Relaxed structures from a DFT study of an adlayer of atomic Ti on Al-terminated γ-TiAl(110)

They can include metastable forms and reference structures, such as a clean host or a free molecule. Learned potentials proposed many of the starting structures, and made any amorphous part.

A slab (48 Al and 37 Ti atoms, net moment 0.4 μB), relaxed in rev-vdW-DF2 with the first 48 atoms held:
85
Lattice="12.1905 0 0 -4.0635 11.2331 0 0 0 25" pbc="T T F"
Al 0 1.404 6
Al 4.064 1.404 6
Al 8.127 1.404 6
Al 0 4.212 6
Al 4.064 4.212 6
Al 8.127 4.212 6
Al 0 7.021 6
Al 4.064 7.021 6
Al 8.127 7.021 6
Al 0 9.829 6
Al 4.064 9.829 6
Al 8.127 9.829 6
Ti 2.032 0 7.404
Ti 6.095 0 7.404
Ti 10.159 0 7.404
Ti 2.032 2.808 7.404
Ti 6.095 2.808 7.404
Ti 10.159 2.808 7.404
Ti -2.032 5.617 7.404
Ti 2.032 5.617 7.404
Ti 6.095 5.617 7.404
Ti -2.032 8.425 7.404
Ti 2.032 8.425 7.404
Ti 6.095 8.425 7.404
Al 0 1.404 8.808
Al 4.064 1.404 8.808
Al 8.127 1.404 8.808
Al 0 4.212 8.808
Al 4.064 4.212 8.808
Al 8.127 4.212 8.808
Al 0 7.021 8.808
Al 4.064 7.021 8.808
Al 8.127 7.021 8.808
Al 0 9.829 8.808
Al 4.064 9.829 8.808
Al 8.127 9.829 8.808
Ti 2.032 0 10.212
Ti 6.095 0 10.212
Ti 10.159 0 10.212
Ti 2.032 2.808 10.212
Ti 6.095 2.808 10.212
Ti 10.159 2.808 10.212
Ti -2.032 5.617 10.212
Ti 2.032 5.617 10.212
Ti 6.095 5.617 10.212
Ti -2.032 8.425 10.212
Ti 2.032 8.425 10.212
Ti 6.095 8.425 10.212
Al 0.024 1.391 11.637
Al 4.062 1.389 11.609
Al 8.105 1.391 11.636
Al 0.022 4.225 11.636
Al 4.065 4.228 11.609
Al 8.103 4.226 11.636
Al -0.006 7.007 11.639
Al 4.067 7.038 11.627
Al 8.128 7.017 11.639
Al -0.003 9.812 11.627
Al 4.069 9.843 11.639
Al 8.126 9.833 11.639
Ti 2.112 2.808 13.007
Ti 6.015 2.809 13.007
Ti 10.158 2.809 12.956
Ti 2.06 5.624 13.034
Ti 6.071 5.628 13.032
Ti -2.031 8.398 13.048
Ti 2.032 8.425 13.048
Ti 6.095 8.453 13.048
Ti -2.007 11.223 13.032
Ti 2.004 11.226 13.034
Ti 10.163 0.041 13.11
Ti 10.155 5.577 13.11
Al 0.106 1.41 14.392
Al 4.061 1.392 14.361
Al 8.024 1.411 14.391
Al 0.103 4.206 14.39
Al 4.067 4.226 14.361
Al 8.021 4.207 14.392
Al 0.014 7.012 14.365
Al 4.068 7.037 14.361
Al 8.107 7.022 14.364
Al -0.004 9.813 14.361
Al 4.049 9.838 14.364
Al 8.147 9.828 14.364
Ti 10.159 2.809 15.387

A slab (48 Al and 42 Ti atoms, net moment 0.7 μB), relaxed in rev-vdW-DF2 with the first 48 atoms held:
90
Lattice="12.1905 0 0 -4.0635 11.2331 0 0 0 25" pbc="T T F"
Al 0 1.404 6
Al 4.064 1.404 6
Al 8.127 1.404 6
Al 0 4.212 6
Al 4.064 4.212 6
Al 8.127 4.212 6
Al 0 7.021 6
Al 4.064 7.021 6
Al 8.127 7.021 6
Al 0 9.829 6
Al 4.064 9.829 6
Al 8.127 9.829 6
Ti 2.032 0 7.404
Ti 6.095 0 7.404
Ti 10.159 0 7.404
Ti 2.032 2.808 7.404
Ti 6.095 2.808 7.404
Ti 10.159 2.808 7.404
Ti -2.032 5.617 7.404
Ti 2.032 5.617 7.404
Ti 6.095 5.617 7.404
Ti -2.032 8.425 7.404
Ti 2.032 8.425 7.404
Ti 6.095 8.425 7.404
Al 0 1.404 8.808
Al 4.064 1.404 8.808
Al 8.127 1.404 8.808
Al 0 4.212 8.808
Al 4.064 4.212 8.808
Al 8.127 4.212 8.808
Al 0 7.021 8.808
Al 4.064 7.021 8.808
Al 8.127 7.021 8.808
Al 0 9.829 8.808
Al 4.064 9.829 8.808
Al 8.127 9.829 8.808
Ti 2.032 0 10.212
Ti 6.095 0 10.212
Ti 10.159 0 10.212
Ti 2.032 2.808 10.212
Ti 6.095 2.808 10.212
Ti 10.159 2.808 10.212
Ti -2.032 5.617 10.212
Ti 2.032 5.617 10.212
Ti 6.095 5.617 10.212
Ti -2.032 8.425 10.212
Ti 2.032 8.425 10.212
Ti 6.095 8.425 10.212
Al -0.006 1.417 11.609
Al 4.059 1.427 11.602
Al 8.136 1.425 11.6
Al -0.001 4.207 11.606
Al 4.039 4.21 11.631
Al 8.151 4.21 11.629
Al 0.001 7.026 11.606
Al 4.039 7.023 11.629
Al 8.152 7.024 11.631
Al 0.006 9.817 11.609
Al 4.054 9.808 11.6
Al 8.131 9.806 11.602
Ti 2.032 0 12.969
Ti 6.12 0.006 12.956
Ti 1.989 2.791 13.043
Ti 6.095 2.81 12.996
Ti 10.199 2.786 13.039
Ti -1.976 5.618 12.998
Ti 1.976 5.615 12.998
Ti 6.095 5.617 12.958
Ti -1.989 8.442 13.043
Ti 1.991 8.447 13.039
Ti 6.096 8.423 12.996
Ti 6.071 11.227 12.956
Al -0.003 4.226 14.34
Al 0.003 7.007 14.34
Al -0.015 1.417 14.407
Al 4.049 1.449 14.403
Al 8.155 1.435 14.416
Al 3.987 4.222 14.43
Al 8.207 4.219 14.432
Al 3.983 7.014 14.432
Al 8.204 7.011 14.43
Al 0.015 9.816 14.407
Al 4.035 9.798 14.416
Al 8.141 9.784 14.403
Ti 2.032 0 15.462
Ti 6.089 0.075 15.532
Ti 6.095 5.617 15.531
Ti 6.102 11.159 15.532
Ti 6.098 2.839 15.638
Ti 6.092 8.394 15.638

A slab (48 Al and 42 Ti atoms, net moment 0.7 μB), relaxed in rev-vdW-DF2 with the first 48 atoms held:
90
Lattice="12.1905 0 0 -4.0635 11.2331 0 0 0 25" pbc="T T F"
Al 0 1.404 6
Al 4.064 1.404 6
Al 8.127 1.404 6
Al 0 4.212 6
Al 4.064 4.212 6
Al 8.127 4.212 6
Al 0 7.021 6
Al 4.064 7.021 6
Al 8.127 7.021 6
Al 0 9.829 6
Al 4.064 9.829 6
Al 8.127 9.829 6
Ti 2.032 0 7.404
Ti 6.095 0 7.404
Ti 10.159 0 7.404
Ti 2.032 2.808 7.404
Ti 6.095 2.808 7.404
Ti 10.159 2.808 7.404
Ti -2.032 5.617 7.404
Ti 2.032 5.617 7.404
Ti 6.095 5.617 7.404
Ti -2.032 8.425 7.404
Ti 2.032 8.425 7.404
Ti 6.095 8.425 7.404
Al 0 1.404 8.808
Al 4.064 1.404 8.808
Al 8.127 1.404 8.808
Al 0 4.212 8.808
Al 4.064 4.212 8.808
Al 8.127 4.212 8.808
Al 0 7.021 8.808
Al 4.064 7.021 8.808
Al 8.127 7.021 8.808
Al 0 9.829 8.808
Al 4.064 9.829 8.808
Al 8.127 9.829 8.808
Ti 2.032 0 10.212
Ti 6.095 0 10.212
Ti 10.159 0 10.212
Ti 2.032 2.808 10.212
Ti 6.095 2.808 10.212
Ti 10.159 2.808 10.212
Ti -2.032 5.617 10.212
Ti 2.032 5.617 10.212
Ti 6.095 5.617 10.212
Ti -2.032 8.425 10.212
Ti 2.032 8.425 10.212
Ti 6.095 8.425 10.212
Al -0.008 1.4 11.614
Al 4.054 1.402 11.61
Al 8.147 1.39 11.623
Al -0.02 4.213 11.616
Al 4.064 4.212 11.591
Al 8.147 4.212 11.616
Al -0.019 7.033 11.622
Al 4.072 7.023 11.609
Al 8.136 7.025 11.614
Al -0.025 9.839 11.631
Al 4.089 9.82 11.632
Al 8.127 9.829 11.608
Ti 1.983 0.029 13.044
Ti 6.085 0.004 12.973
Ti 2.019 2.823 12.976
Ti 6.125 2.806 12.966
Ti 10.148 2.811 12.987
Ti -2.021 5.612 12.987
Ti 2.003 5.618 12.967
Ti 6.108 5.602 12.976
Ti -2.08 8.439 13.006
Ti 2.04 8.422 12.973
Ti 6.145 8.395 13.046
Ti 6.145 11.219 13.007
Al 8.128 9.83 14.346
Al -0.062 1.411 14.377
Al 4.053 1.414 14.387
Al 8.201 1.407 14.438
Al 4.064 4.213 14.369
Al -0.074 7.018 14.438
Al 4.073 7.009 14.387
Al 8.192 7.015 14.379
Al -0.077 9.825 14.441
Al 4.141 9.833 14.44
Al -0.101 4.22 14.477
Al 8.227 4.205 14.475
Ti 2.019 2.853 15.544
Ti 6.109 5.574 15.543
Ti 6.106 0.011 15.557
Ti 6.091 2.833 15.618
Ti 2.036 5.591 15.617
Ti 2.022 8.415 15.557

A slab (48 Al and 42 Ti atoms, net moment 5.4 μB), relaxed in rev-vdW-DF2 with the first 48 atoms held:
90
Lattice="12.1905 0 0 -4.0635 11.2331 0 0 0 25" pbc="T T F"
Al 0 1.404 6
Al 4.064 1.404 6
Al 8.127 1.404 6
Al 0 4.212 6
Al 4.064 4.212 6
Al 8.127 4.212 6
Al 0 7.021 6
Al 4.064 7.021 6
Al 8.127 7.021 6
Al 0 9.829 6
Al 4.064 9.829 6
Al 8.127 9.829 6
Ti 2.032 0 7.404
Ti 6.095 0 7.404
Ti 10.159 0 7.404
Ti 2.032 2.808 7.404
Ti 6.095 2.808 7.404
Ti 10.159 2.808 7.404
Ti -2.032 5.617 7.404
Ti 2.032 5.617 7.404
Ti 6.095 5.617 7.404
Ti -2.032 8.425 7.404
Ti 2.032 8.425 7.404
Ti 6.095 8.425 7.404
Al 0 1.404 8.808
Al 4.064 1.404 8.808
Al 8.127 1.404 8.808
Al 0 4.212 8.808
Al 4.064 4.212 8.808
Al 8.127 4.212 8.808
Al 0 7.021 8.808
Al 4.064 7.021 8.808
Al 8.127 7.021 8.808
Al 0 9.829 8.808
Al 4.064 9.829 8.808
Al 8.127 9.829 8.808
Ti 2.032 0 10.212
Ti 6.095 0 10.212
Ti 10.159 0 10.212
Ti 2.032 2.808 10.212
Ti 6.095 2.808 10.212
Ti 10.159 2.808 10.212
Ti -2.032 5.617 10.212
Ti 2.032 5.617 10.212
Ti 6.095 5.617 10.212
Ti -2.032 8.425 10.212
Ti 2.032 8.425 10.212
Ti 6.095 8.425 10.212
Al -0.001 1.425 11.623
Al 4.062 1.425 11.623
Al 8.126 1.425 11.623
Al 0 4.213 11.626
Al 4.064 4.213 11.626
Al 8.127 4.212 11.626
Al 0.001 7 11.623
Al 4.065 7 11.623
Al 8.128 7 11.623
Al 0 9.829 11.591
Al 4.064 9.829 11.591
Al 8.127 9.829 11.59
Ti -2.031 8.437 12.976
Ti 2.033 8.437 12.977
Ti 6.097 8.437 12.977
Ti -2.033 11.221 12.976
Ti 2.031 11.222 12.977
Ti 6.094 11.221 12.977
Ti 2.031 2.795 13.063
Ti 6.095 2.795 13.063
Ti 10.159 2.795 13.063
Ti -2.031 5.63 13.063
Ti 2.032 5.631 13.063
Ti 6.096 5.63 13.063
Al 0 4.213 14.336
Al 4.064 4.213 14.336
Al 8.127 4.212 14.336
Al 0 1.419 14.409
Al 4.061 1.42 14.409
Al 8.126 1.419 14.409
Al 0.001 7.005 14.409
Al 4.065 7.005 14.409
Al 8.129 7.005 14.409
Al 0 9.829 14.418
Al 4.064 9.829 14.419
Al 8.127 9.829 14.418
Ti -2.03 8.433 15.58
Ti 2.032 8.431 15.579
Ti 6.097 8.432 15.579
Ti -2.033 11.225 15.58
Ti 2.03 11.227 15.579
Ti 6.095 11.226 15.579

A slab (48 Al and 42 Ti atoms, net moment 1.2 μB), relaxed in rev-vdW-DF2 with the first 48 atoms held:
90
Lattice="12.1905 0 0 -4.0635 11.2331 0 0 0 25" pbc="T T F"
Al 0 1.404 6
Al 4.064 1.404 6
Al 8.127 1.404 6
Al 0 4.212 6
Al 4.064 4.212 6
Al 8.127 4.212 6
Al 0 7.021 6
Al 4.064 7.021 6
Al 8.127 7.021 6
Al 0 9.829 6
Al 4.064 9.829 6
Al 8.127 9.829 6
Ti 2.032 0 7.404
Ti 6.095 0 7.404
Ti 10.159 0 7.404
Ti 2.032 2.808 7.404
Ti 6.095 2.808 7.404
Ti 10.159 2.808 7.404
Ti -2.032 5.617 7.404
Ti 2.032 5.617 7.404
Ti 6.095 5.617 7.404
Ti -2.032 8.425 7.404
Ti 2.032 8.425 7.404
Ti 6.095 8.425 7.404
Al 0 1.404 8.808
Al 4.064 1.404 8.808
Al 8.127 1.404 8.808
Al 0 4.212 8.808
Al 4.064 4.212 8.808
Al 8.127 4.212 8.808
Al 0 7.021 8.808
Al 4.064 7.021 8.808
Al 8.127 7.021 8.808
Al 0 9.829 8.808
Al 4.064 9.829 8.808
Al 8.127 9.829 8.808
Ti 2.032 0 10.212
Ti 6.095 0 10.212
Ti 10.159 0 10.212
Ti 2.032 2.808 10.212
Ti 6.095 2.808 10.212
Ti 10.159 2.808 10.212
Ti -2.032 5.617 10.212
Ti 2.032 5.617 10.212
Ti 6.095 5.617 10.212
Ti -2.032 8.425 10.212
Ti 2.032 8.425 10.212
Ti 6.095 8.425 10.212
Al 0.011 1.407 11.612
Al 4.038 1.412 11.62
Al 8.14 1.414 11.608
Al -0.006 4.213 11.607
Al 4.043 4.212 11.626
Al 8.157 4.212 11.635
Al 0.015 7.013 11.617
Al 4.041 7.015 11.616
Al 8.133 7.008 11.606
Al 0.004 9.829 11.604
Al 4.052 9.84 11.601
Al 8.135 9.824 11.604
Ti 6.041 0.011 12.976
Ti 1.989 2.8 13
Ti 6.1 2.81 12.977
Ti 10.209 2.795 13.043
Ti 1.986 5.625 12.999
Ti 6.102 5.617 12.972
Ti -2.002 8.42 12.986
Ti 2.054 8.446 13.009
Ti 6.04 8.426 12.965
Ti -2.03 11.215 13.008
Ti 6.15 11.223 12.983
Ti -1.979 5.627 13.052
Al 0.025 4.21 14.341
Al 0.056 1.407 14.381
Al 8.143 1.433 14.377
Al 3.974 4.204 14.43
Al 8.191 4.204 14.436
Al 0.08 7.004 14.397
Al 3.992 7.013 14.443
Al 8.116 7.006 14.377
Al 0.016 9.833 14.391
Al 4.035 9.83 14.399
Al 8.143 9.829 14.407
Al 3.972 1.428 14.459
Ti 6.11 0.089 15.546
Ti -2.031 8.386 15.471
Ti 6.055 11.204 15.546
Ti 6.075 2.805 15.612
Ti 6.073 5.589 15.559
Ti 6.116 8.439 15.602

A slab (48 Al and 46 Ti atoms, net moment 3.7 μB), relaxed in rev-vdW-DF2 with the first 48 atoms held:
94
Lattice="12.1905 0 0 -4.0635 11.2331 0 0 0 25" pbc="T T F"
Al 0 1.404 6
Al 4.064 1.404 6
Al 8.127 1.404 6
Al 0 4.212 6
Al 4.064 4.212 6
Al 8.127 4.212 6
Al 0 7.021 6
Al 4.064 7.021 6
Al 8.127 7.021 6
Al 0 9.829 6
Al 4.064 9.829 6
Al 8.127 9.829 6
Ti 2.032 0 7.404
Ti 6.095 0 7.404
Ti 10.159 0 7.404
Ti 2.032 2.808 7.404
Ti 6.095 2.808 7.404
Ti 10.159 2.808 7.404
Ti -2.032 5.617 7.404
Ti 2.032 5.617 7.404
Ti 6.095 5.617 7.404
Ti -2.032 8.425 7.404
Ti 2.032 8.425 7.404
Ti 6.095 8.425 7.404
Al 0 1.404 8.808
Al 4.064 1.404 8.808
Al 8.127 1.404 8.808
Al 0 4.212 8.808
Al 4.064 4.212 8.808
Al 8.127 4.212 8.808
Al 0 7.021 8.808
Al 4.064 7.021 8.808
Al 8.127 7.021 8.808
Al 0 9.829 8.808
Al 4.064 9.829 8.808
Al 8.127 9.829 8.808
Ti 2.032 0 10.212
Ti 6.095 0 10.212
Ti 10.159 0 10.212
Ti 2.032 2.808 10.212
Ti 6.095 2.808 10.212
Ti 10.159 2.808 10.212
Ti -2.032 5.617 10.212
Ti 2.032 5.617 10.212
Ti 6.095 5.617 10.212
Ti -2.032 8.425 10.212
Ti 2.032 8.425 10.212
Ti 6.095 8.425 10.212
Al -0.006 1.408 11.613
Al 4.06 1.406 11.596
Al 8.134 1.409 11.611
Al -0.018 4.214 11.628
Al 4.063 4.212 11.596
Al 8.146 4.211 11.628
Al -0.007 7.016 11.611
Al 4.066 7.019 11.596
Al 8.133 7.016 11.613
Al 0 9.824 11.598
Al 4.064 9.834 11.598
Al 8.127 9.829 11.602
Ti 2.023 2.802 12.991
Ti 6.102 2.798 12.989
Ti 10.161 2.799 13.03
Ti -2.034 5.626 13.03
Ti 2.025 5.626 12.989
Ti 6.104 5.622 12.991
Ti -2.04 8.428 13
Ti 2.057 8.432 12.98
Ti 6.079 8.435 12.986
Ti -2.016 11.223 12.986
Ti 2.006 11.226 12.98
Ti 6.103 11.23 13
Al -0.004 1.407 14.431
Al 4.058 1.391 14.391
Al 8.132 1.408 14.42
Al 4.063 4.212 14.365
Al -0.006 7.016 14.42
Al 4.069 7.034 14.391
Al 8.13 7.018 14.431
Al 0.015 9.825 14.406
Al 4.048 9.832 14.406
Al 8.127 9.829 14.42
Al -0.045 4.212 14.465
Al 8.171 4.213 14.465
Ti 2.064 2.817 15.637
Ti 6.062 2.811 15.636
Ti 2.065 5.614 15.637
Ti 6.062 5.607 15.637
Ti -2.021 8.476 15.613
Ti 6.084 11.182 15.613
Ti 6.1 0.015 15.652
Ti 2.026 8.409 15.652
Ti 6.094 8.434 15.668
Ti -2.031 11.225 15.669

A slab (48 Al and 46 Ti atoms, net moment 1.6 μB), relaxed in rev-vdW-DF2 with the first 48 atoms held:
94
Lattice="12.1905 0 0 -4.0635 11.2331 0 0 0 25" pbc="T T F"
Al 0 1.404 6
Al 4.064 1.404 6
Al 8.127 1.404 6
Al 0 4.212 6
Al 4.064 4.212 6
Al 8.127 4.212 6
Al 0 7.021 6
Al 4.064 7.021 6
Al 8.127 7.021 6
Al 0 9.829 6
Al 4.064 9.829 6
Al 8.127 9.829 6
Ti 2.032 0 7.404
Ti 6.095 0 7.404
Ti 10.159 0 7.404
Ti 2.032 2.808 7.404
Ti 6.095 2.808 7.404
Ti 10.159 2.808 7.404
Ti -2.032 5.617 7.404
Ti 2.032 5.617 7.404
Ti 6.095 5.617 7.404
Ti -2.032 8.425 7.404
Ti 2.032 8.425 7.404
Ti 6.095 8.425 7.404
Al 0 1.404 8.808
Al 4.064 1.404 8.808
Al 8.127 1.404 8.808
Al 0 4.212 8.808
Al 4.064 4.212 8.808
Al 8.127 4.212 8.808
Al 0 7.021 8.808
Al 4.064 7.021 8.808
Al 8.127 7.021 8.808
Al 0 9.829 8.808
Al 4.064 9.829 8.808
Al 8.127 9.829 8.808
Ti 2.032 0 10.212
Ti 6.095 0 10.212
Ti 10.159 0 10.212
Ti 2.032 2.808 10.212
Ti 6.095 2.808 10.212
Ti 10.159 2.808 10.212
Ti -2.032 5.617 10.212
Ti 2.032 5.617 10.212
Ti 6.095 5.617 10.212
Ti -2.032 8.425 10.212
Ti 2.032 8.425 10.212
Ti 6.095 8.425 10.212
Al -0.003 1.416 11.601
Al 4.071 1.41 11.612
Al 8.122 1.42 11.608
Al 0.003 4.2 11.601
Al 4.069 4.197 11.608
Al 8.119 4.207 11.612
Al -0.005 7.036 11.608
Al 4.061 7.033 11.601
Al 8.135 7.026 11.612
Al -0.008 9.824 11.612
Al 4.067 9.817 11.601
Al 8.132 9.814 11.608
Ti 6.121 0.008 12.983
Ti 10.159 0 12.96
Ti 2.053 2.804 13.018
Ti 6.095 2.808 13.041
Ti 10.137 2.813 13.018
Ti -2.006 5.624 12.983
Ti 2.032 5.617 12.96
Ti 6.07 5.61 12.983
Ti -2.032 8.425 13.041
Ti 2.01 8.43 13.018
Ti 6.117 8.421 13.018
Ti -2.057 11.226 12.983
Al -0.012 1.417 14.392
Al 4.085 1.412 14.429
Al 8.118 1.416 14.425
Al 0.012 4.199 14.392
Al 4.072 4.2 14.425
Al 8.105 4.204 14.429
Al -0.009 7.032 14.425
Al 4.051 7.033 14.392
Al 8.148 7.029 14.429
Al -0.021 9.82 14.429
Al 4.075 9.816 14.393
Al 8.136 9.817 14.425
Ti 10.159 0 15.59
Ti 2.036 0.07 15.584
Ti 10.154 5.546 15.584
Ti 2.032 5.615 15.589
Ti 6.099 5.686 15.584
Ti 2.027 11.163 15.584
Ti 2.006 2.787 15.698
Ti 10.184 2.828 15.698
Ti 2.057 8.445 15.697
Ti 6.07 8.403 15.697

A slab (48 Al and 46 Ti atoms, net moment 0.1 μB), relaxed in rev-vdW-DF2 with the first 48 atoms held:
94
Lattice="12.1905 0 0 -4.0635 11.2331 0 0 0 25" pbc="T T F"
Al 0 1.404 6
Al 4.064 1.404 6
Al 8.127 1.404 6
Al 0 4.212 6
Al 4.064 4.212 6
Al 8.127 4.212 6
Al 0 7.021 6
Al 4.064 7.021 6
Al 8.127 7.021 6
Al 0 9.829 6
Al 4.064 9.829 6
Al 8.127 9.829 6
Ti 2.032 0 7.404
Ti 6.095 0 7.404
Ti 10.159 0 7.404
Ti 2.032 2.808 7.404
Ti 6.095 2.808 7.404
Ti 10.159 2.808 7.404
Ti -2.032 5.617 7.404
Ti 2.032 5.617 7.404
Ti 6.095 5.617 7.404
Ti -2.032 8.425 7.404
Ti 2.032 8.425 7.404
Ti 6.095 8.425 7.404
Al 0 1.404 8.808
Al 4.064 1.404 8.808
Al 8.127 1.404 8.808
Al 0 4.212 8.808
Al 4.064 4.212 8.808
Al 8.127 4.212 8.808
Al 0 7.021 8.808
Al 4.064 7.021 8.808
Al 8.127 7.021 8.808
Al 0 9.829 8.808
Al 4.064 9.829 8.808
Al 8.127 9.829 8.808
Ti 2.032 0 10.212
Ti 6.095 0 10.212
Ti 10.159 0 10.212
Ti 2.032 2.808 10.212
Ti 6.095 2.808 10.212
Ti 10.159 2.808 10.212
Ti -2.032 5.617 10.212
Ti 2.032 5.617 10.212
Ti 6.095 5.617 10.212
Ti -2.032 8.425 10.212
Ti 2.032 8.425 10.212
Ti 6.095 8.425 10.212
Al 0.001 1.401 11.605
Al 4.067 1.392 11.599
Al 8.122 1.395 11.598
Al 0 4.224 11.625
Al 4.057 4.228 11.611
Al 8.133 4.228 11.613
Al 0 7.007 11.625
Al 4.057 7.005 11.613
Al 8.134 7.005 11.612
Al -0.001 9.832 11.604
Al 4.067 9.838 11.598
Al 8.125 9.841 11.6
Ti 2.033 0 13.01
Ti 10.161 0.002 13.008
Ti 2.064 2.798 12.977
Ti 6.092 2.789 12.963
Ti 10.128 2.798 12.979
Ti 6.096 5.618 13.023
Ti -2.06 8.434 12.979
Ti 2.06 8.434 12.98
Ti 6.098 8.445 12.964
Ti 2.028 11.231 13.008
Ti -2.008 5.611 13.071
Ti 2.007 5.618 13.069
Al 0.002 1.387 14.405
Al 4.074 1.38 14.413
Al 8.114 1.385 14.41
Al 0.002 4.191 14.406
Al 4.061 4.214 14.414
Al 8.127 4.211 14.42
Al 0 7.036 14.402
Al 4.059 7.022 14.419
Al 8.132 7.021 14.419
Al -0.001 9.845 14.404
Al 4.074 9.847 14.411
Al 8.117 9.852 14.415
Ti 2.035 2.748 15.575
Ti 6.09 2.796 15.613
Ti 10.159 2.755 15.574
Ti 6.096 8.432 15.611
Ti -2.028 8.484 15.575
Ti 2.027 8.478 15.579
Ti 10.152 0.023 15.71
Ti 6.094 5.619 15.662
Ti -2.027 11.232 15.715
Ti 2.034 11.21 15.71

A slab (48 Al and 46 Ti atoms, net moment 1 μB), relaxed in rev-vdW-DF2 with the first 48 atoms held:
94
Lattice="12.1905 0 0 -4.0635 11.2331 0 0 0 25" pbc="T T F"
Al 0 1.404 6
Al 4.064 1.404 6
Al 8.127 1.404 6
Al 0 4.212 6
Al 4.064 4.212 6
Al 8.127 4.212 6
Al 0 7.021 6
Al 4.064 7.021 6
Al 8.127 7.021 6
Al 0 9.829 6
Al 4.064 9.829 6
Al 8.127 9.829 6
Ti 2.032 0 7.404
Ti 6.095 0 7.404
Ti 10.159 0 7.404
Ti 2.032 2.808 7.404
Ti 6.095 2.808 7.404
Ti 10.159 2.808 7.404
Ti -2.032 5.617 7.404
Ti 2.032 5.617 7.404
Ti 6.095 5.617 7.404
Ti -2.032 8.425 7.404
Ti 2.032 8.425 7.404
Ti 6.095 8.425 7.404
Al 0 1.404 8.808
Al 4.064 1.404 8.808
Al 8.127 1.404 8.808
Al 0 4.212 8.808
Al 4.064 4.212 8.808
Al 8.127 4.212 8.808
Al 0 7.021 8.808
Al 4.064 7.021 8.808
Al 8.127 7.021 8.808
Al 0 9.829 8.808
Al 4.064 9.829 8.808
Al 8.127 9.829 8.808
Ti 2.032 0 10.212
Ti 6.095 0 10.212
Ti 10.159 0 10.212
Ti 2.032 2.808 10.212
Ti 6.095 2.808 10.212
Ti 10.159 2.808 10.212
Ti -2.032 5.617 10.212
Ti 2.032 5.617 10.212
Ti 6.095 5.617 10.212
Ti -2.032 8.425 10.212
Ti 2.032 8.425 10.212
Ti 6.095 8.425 10.212
Al 0.001 1.412 11.596
Al 4.072 1.419 11.608
Al 8.117 1.413 11.614
Al 0 4.196 11.594
Al 4.068 4.205 11.61
Al 8.123 4.201 11.613
Al 0.001 7.037 11.594
Al 4.067 7.032 11.613
Al 8.123 7.028 11.61
Al -0.001 9.821 11.596
Al 4.073 9.82 11.614
Al 8.119 9.813 11.608
Ti 2.032 0 12.955
Ti 6.073 0.01 12.981
Ti 2.057 2.807 13.015
Ti 10.135 2.804 13.017
Ti -1.991 5.613 12.96
Ti 1.991 5.62 12.961
Ti 6.095 5.616 13.011
Ti -2.057 8.426 13.015
Ti 2.056 8.429 13.017
Ti 6.118 11.223 12.981
Ti 6.093 2.812 13.052
Ti 6.097 8.421 13.052
Al 0.012 1.402 14.384
Al 4.069 1.411 14.424
Al 8.11 1.41 14.428
Al 0.003 4.197 14.388
Al 4.052 4.205 14.426
Al 8.137 4.199 14.423
Al -0.003 7.036 14.388
Al 4.054 7.034 14.423
Al 8.139 7.028 14.426
Al -0.012 9.831 14.384
Al 4.081 9.823 14.429
Al 8.122 9.822 14.424
Ti 6.095 5.617 15.524
Ti 2.032 0 15.608
Ti 10.159 0.066 15.588
Ti -2.028 5.607 15.599
Ti 2.028 5.626 15.6
Ti 2.032 11.167 15.588
Ti 1.996 2.792 15.688
Ti 10.203 2.78 15.694
Ti -1.995 8.442 15.687
Ti 1.988 8.453 15.694

A slab (48 Al and 48 Ti atoms, net moment 4.7 μB), relaxed in rev-vdW-DF2 with the first 48 atoms held:
96
Lattice="12.1905 0 0 -4.0635 11.2331 0 0 0 25" pbc="T T F"
Al 0 1.404 6
Al 4.064 1.404 6
Al 8.127 1.404 6
Al 0 4.212 6
Al 4.064 4.212 6
Al 8.127 4.212 6
Al 0 7.021 6
Al 4.064 7.021 6
Al 8.127 7.021 6
Al 0 9.829 6
Al 4.064 9.829 6
Al 8.127 9.829 6
Ti 2.032 0 7.404
Ti 6.095 0 7.404
Ti 10.159 0 7.404
Ti 2.032 2.808 7.404
Ti 6.095 2.808 7.404
Ti 10.159 2.808 7.404
Ti -2.032 5.617 7.404
Ti 2.032 5.617 7.404
Ti 6.095 5.617 7.404
Ti -2.032 8.425 7.404
Ti 2.032 8.425 7.404
Ti 6.095 8.425 7.404
Al 0 1.404 8.808
Al 4.064 1.404 8.808
Al 8.127 1.404 8.808
Al 0 4.212 8.808
Al 4.064 4.212 8.808
Al 8.127 4.212 8.808
Al 0 7.021 8.808
Al 4.064 7.021 8.808
Al 8.127 7.021 8.808
Al 0 9.829 8.808
Al 4.064 9.829 8.808
Al 8.127 9.829 8.808
Ti 2.032 0 10.212
Ti 6.095 0 10.212
Ti 10.159 0 10.212
Ti 2.032 2.808 10.212
Ti 6.095 2.808 10.212
Ti 10.159 2.808 10.212
Ti -2.032 5.617 10.212
Ti 2.032 5.617 10.212
Ti 6.095 5.617 10.212
Ti -2.032 8.425 10.212
Ti 2.032 8.425 10.212
Ti 6.095 8.425 10.212
Al 0 1.404 11.608
Al 4.064 1.404 11.609
Al 8.127 1.404 11.608
Al 0 4.213 11.608
Al 4.064 4.212 11.609
Al 8.127 4.212 11.608
Al 0 7.021 11.608
Al 4.063 7.021 11.609
Al 8.127 7.021 11.608
Al 0 9.829 11.608
Al 4.064 9.829 11.608
Al 8.127 9.829 11.608
Ti 2.031 0 13.002
Ti 6.096 0 13.003
Ti 10.159 0 13.002
Ti 2.031 2.808 13.002
Ti 6.096 2.808 13.003
Ti 10.159 2.808 13.002
Ti -2.032 5.617 13.002
Ti 2.031 5.617 13.003
Ti 6.096 5.617 13.003
Ti -2.032 8.425 13.002
Ti 2.031 8.425 13.002
Ti 6.096 8.425 13.002
Al 0 1.403 14.423
Al 4.063 1.404 14.424
Al 8.128 1.403 14.423
Al 0 4.213 14.423
Al 4.063 4.212 14.424
Al 8.127 4.212 14.424
Al -0.001 7.021 14.424
Al 4.063 7.021 14.424
Al 8.127 7.021 14.423
Al -0.001 9.829 14.423
Al 4.064 9.828 14.423
Al 8.127 9.829 14.423
Ti 6.096 -0.001 15.68
Ti 10.159 -0.001 15.682
Ti 2.03 2.808 15.679
Ti 6.096 2.807 15.681
Ti 10.159 2.807 15.68
Ti -2.032 5.617 15.681
Ti 2.031 5.617 15.681
Ti 6.096 5.617 15.679
Ti -2.033 8.427 15.682
Ti 2.031 8.426 15.682
Ti 6.097 8.425 15.682
Ti -2.033 11.232 15.683
